Relaxed surfaces of AsTeSe (C2/m)

Miller indices refer to the conventional cell with roughly a = 12.0 Å, b = 4.0 Å, c = 8.5 Å, beta = 112.4°. A slab's termination, or an adsorbate's site, needn't be the most stable one. Unless it was free, the lattice is the bulk crystal's, which may come from another functional.

A (20-1) slab (4 As, 4 Se and 4 Te atoms), relaxed in r2SCAN+rVV10:
12
Lattice="3.993 0 0 1.9965 8.3415 0 0 0 22.3628" pbc="T T F"
Se 4.011 4.039 7.105
Te 2.015 1.055 7.711
As 2.012 5.683 8.206
As 4.012 2.661 9.021
Te 4.007 7.303 9.508
Se 2.015 4.309 10.131
Se 1.978 1.839 12.232
Te 1.983 7.187 12.855
As 3.975 3.487 13.342
As 1.981 0.465 14.157
Te 1.978 5.093 14.651
Se 3.975 2.109 15.258

A (20-1) slab with CO added as an adsorbate (8 As, 1 C, 1 O, 8 Se and 8 Te atoms), relaxed in r2SCAN+rVV10 with the first 12 atoms held:
26
Lattice="7.9861 0 0 1.9965 8.3415 0 0 0 22.3628" pbc="T T F"
Se 4.011 4.039 5.855
Se 8.004 4.039 5.855
Te 2.015 1.055 6.461
Te 6.008 1.055 6.461
As 2.012 5.683 6.956
As 6.005 5.683 6.956
As 4.012 2.661 7.771
As 8.005 2.661 7.771
Te 4.007 7.303 8.258
Te 8 7.303 8.258
Se 2.015 4.309 8.881
Se 6.008 4.309 8.881
Se 2.145 1.807 10.99
Se 6.134 1.808 10.993
Te 2.09 7.149 11.595
Te 6.081 7.149 11.602
As 3.826 3.464 12.088
As 7.814 3.466 12.088
As 1.811 0.458 12.92
As 5.798 0.467 12.928
Te 2.093 5.1 13.421
Te 6.081 5.095 13.426
Se 4.133 2.113 14.015
Se 8.125 2.108 14.009
C 1.039 4.208 16.901
O 8 4.654 17.04

A (20-1) slab (8 As, 8 Se and 8 Te atoms), relaxed in HSE06+D4 with the first 12 atoms held:
24
Lattice="7.9861 0 0 1.9965 8.3415 0 0 0 22.3628" pbc="T T F"
Se 4.011 4.039 5.855
Se 8.004 4.039 5.855
Te 2.015 1.055 6.461
Te 6.008 1.055 6.461
As 2.012 5.683 6.956
As 6.005 5.683 6.956
As 4.012 2.661 7.771
As 8.005 2.661 7.771
Te 4.007 7.303 8.258
Te 8 7.303 8.258
Se 2.015 4.309 8.881
Se 6.008 4.309 8.881
Se 2.073 1.772 10.777
Se 6.066 1.772 10.777
Te 2.063 7.149 11.426
Te 6.056 7.149 11.426
As 4.051 3.432 11.855
As 8.044 3.432 11.855
As 2.07 0.42 12.707
As 6.063 0.42 12.707
Te 2.057 5 13.152
Te 6.05 5 13.152
Se 4.059 2.063 13.769
Se 8.052 2.063 13.769

A (20-1) slab (4 As, 4 Se and 4 Te atoms), relaxed in RPBE:
12
Lattice="3.993 0 0 1.9965 8.3415 0 0 0 22.3989" pbc="T T F"
Se 3.995 4.034 5.736
Te 1.997 0.938 6.337
As 1.997 5.622 6.973
As 3.993 2.6 7.646
Te 3.993 7.28 8.286
Se 1.995 4.184 8.881
Se 1.998 1.964 13.518
Te 1.997 7.21 14.113
As 3.994 3.548 14.753
As 1.996 0.526 15.426
Te 1.996 5.21 16.062
Se 3.991 2.114 16.663

A (20-1) slab with N added as an adsorbate (8 As, 1 N, 8 Se and 8 Te atoms), relaxed in RPBE with the first 12 atoms held:
25
Lattice="7.9861 0 0 1.9965 8.3415 0 0 0 22.3989" pbc="T T F"
Se 3.995 4.034 4.486
Se 7.988 4.034 4.486
Te 1.997 0.938 5.087
Te 5.99 0.938 5.087
As 1.997 5.622 5.723
As 5.99 5.622 5.723
As 3.993 2.6 6.396
As 7.986 2.6 6.396
Te 3.993 7.28 7.036
Te 7.986 7.28 7.036
Se 1.995 4.184 7.631
Se 5.988 4.184 7.631
Se 5.672 2.183 11.998
Se 1.798 2.267 12.098
Te 2.025 6.387 12.512
Te 6.125 6.934 12.638
N 9.691 8.316 12.964
As 3.788 3.309 13.278
As 5.875 0.553 13.743
As 1.245 0.692 13.865
As 7.711 3.922 13.85
Te 1.856 5.187 15.012
Te 5.835 5.513 14.959
Se 3.927 1.992 15.246
Se 7.75 2.081 15.424

A (20-1) slab (8 As, 8 Se and 8 Te atoms), relaxed in RPBE with the first 12 atoms held:
24
Lattice="7.9861 0 0 1.9965 8.3415 0 0 0 22.3989" pbc="T T F"
Se 3.995 4.034 4.486
Se 7.988 4.034 4.486
Te 1.997 0.938 5.087
Te 5.99 0.938 5.087
As 1.997 5.622 5.723
As 5.99 5.622 5.723
As 3.993 2.6 6.396
As 7.986 2.6 6.396
Te 3.993 7.28 7.036
Te 7.986 7.28 7.036
Se 1.995 4.184 7.631
Se 5.988 4.184 7.631
Se 1.98 2.674 11.948
Se 6.044 2.68 11.986
Te 6.008 7.964 12.521
Te 2.024 7.871 12.591
As 7.996 4.179 13.122
As 3.993 4.367 13.293
As 1.983 1.152 13.795
As 5.963 1.329 13.955
Te 6.009 5.978 14.485
Te 2.018 5.903 14.566
Se 4.068 2.846 15.14
Se 7.984 2.831 15.091

A (20-1) slab with H added as an adsorbate (8 As, 1 H, 8 Se and 8 Te atoms), relaxed in RPBE with the first 12 atoms held:
25
Lattice="7.9861 0 0 1.9965 8.3415 0 0 0 22.3989" pbc="T T F"
Se 3.995 4.034 4.486
Se 7.988 4.034 4.486
Te 1.997 0.938 5.087
Te 5.99 0.938 5.087
As 1.997 5.622 5.723
As 5.99 5.622 5.723
As 3.993 2.6 6.396
As 7.986 2.6 6.396
Te 3.993 7.28 7.036
Te 7.986 7.28 7.036
Se 1.995 4.184 7.631
Se 5.988 4.184 7.631
Se 1.959 1.936 11.832
Se 5.708 1.3 12.018
Te 1.765 6.665 12.681
Te 5.882 6.439 12.965
As 3.86 2.866 13.133
As 8.125 3.031 13.196
As 7.796 8.211 13.931
As 1.891 0.108 14.373
Te 1.808 4.704 14.602
Te 6.028 4.642 15.006
Se 3.74 1.601 15.234
Se 8.004 1.62 15.19
H 3.866 7.672 15.732

A (20-1) slab with H added as an adsorbate (8 As, 1 H, 8 Se and 8 Te atoms), relaxed in RPBE with the first 12 atoms held:
25
Lattice="7.9861 0 0 1.9965 8.3415 0 0 0 22.3989" pbc="T T F"
Se 3.995 4.034 4.486
Se 7.988 4.034 4.486
Te 1.997 0.938 5.087
Te 5.99 0.938 5.087
As 1.997 5.622 5.723
As 5.99 5.622 5.723
As 3.993 2.6 6.396
As 7.986 2.6 6.396
Te 3.993 7.28 7.036
Te 7.986 7.28 7.036
Se 1.995 4.184 7.631
Se 5.988 4.184 7.631
Se 2.231 2.798 12.173
Se 6.005 2.915 12.2
Te 2.084 8.176 12.242
Te 5.98 7.635 12.609
As 4.056 4.074 13.511
As 1.986 0.995 13.744
As 8.165 4.35 13.771
As 6.16 1.292 13.945
H 2.092 6.749 14.205
Te 6.211 6.097 14.879
Se 4.188 2.572 15.347
Se 7.97 2.559 15.347
Te 2.035 5.503 15.442

A (20-1) slab with H added as an adsorbate (8 As, 1 H, 8 Se and 8 Te atoms, net moment 1 μB), relaxed in RPBE with the first 12 atoms held:
25
Lattice="7.9861 0 0 1.9965 8.3415 0 0 0 22.3989" pbc="T T F"
Se 3.995 4.034 4.486
Se 7.988 4.034 4.486
Te 1.997 0.938 5.087
Te 5.99 0.938 5.087
As 1.997 5.622 5.723
As 5.99 5.622 5.723
As 3.993 2.6 6.396
As 7.986 2.6 6.396
Te 3.993 7.28 7.036
Te 7.986 7.28 7.036
Se 1.995 4.184 7.631
Se 5.988 4.184 7.631
Se 2.584 2.488 12.13
Se 6.514 2.564 12.132
Te 6.39 7.319 12.366
Te 2.429 7.589 12.387
As 8.759 3.813 13.389
As 2.473 0.523 13.534
As 6.73 0.916 13.792
As 4.594 4.179 13.927
Te 6.489 5.949 14.762
Te 2.425 5.413 15.084
Se 8.464 2.252 15.193
H 3.427 2.437 15.929
Se 4.893 2.703 15.877

A (20-1) slab (8 As, 8 Se and 8 Te atoms), relaxed in RPBE with the first 12 atoms held:
24
Lattice="7.9861 0 0 1.9965 8.3415 0 0 0 22.3989" pbc="T T F"
Se 3.995 4.034 4.486
Se 7.988 4.034 4.486
Te 1.997 0.938 5.087
Te 5.99 0.938 5.087
As 1.997 5.622 5.723
As 5.99 5.622 5.723
As 3.993 2.6 6.396
As 7.986 2.6 6.396
Te 3.993 7.28 7.036
Te 7.986 7.28 7.036
Se 1.995 4.184 7.631
Se 5.988 4.184 7.631
Se 1.881 2.515 12.019
Se 5.872 2.516 12.018
Te 1.903 7.758 12.609
Te 5.894 7.757 12.609
As 4.049 4.105 13.247
As 8.042 4.105 13.247
As 2.058 1.085 13.93
As 6.05 1.083 13.927
Te 1.904 5.774 14.567
Te 5.898 5.773 14.568
Se 3.873 2.675 15.158
Se 7.867 2.675 15.158
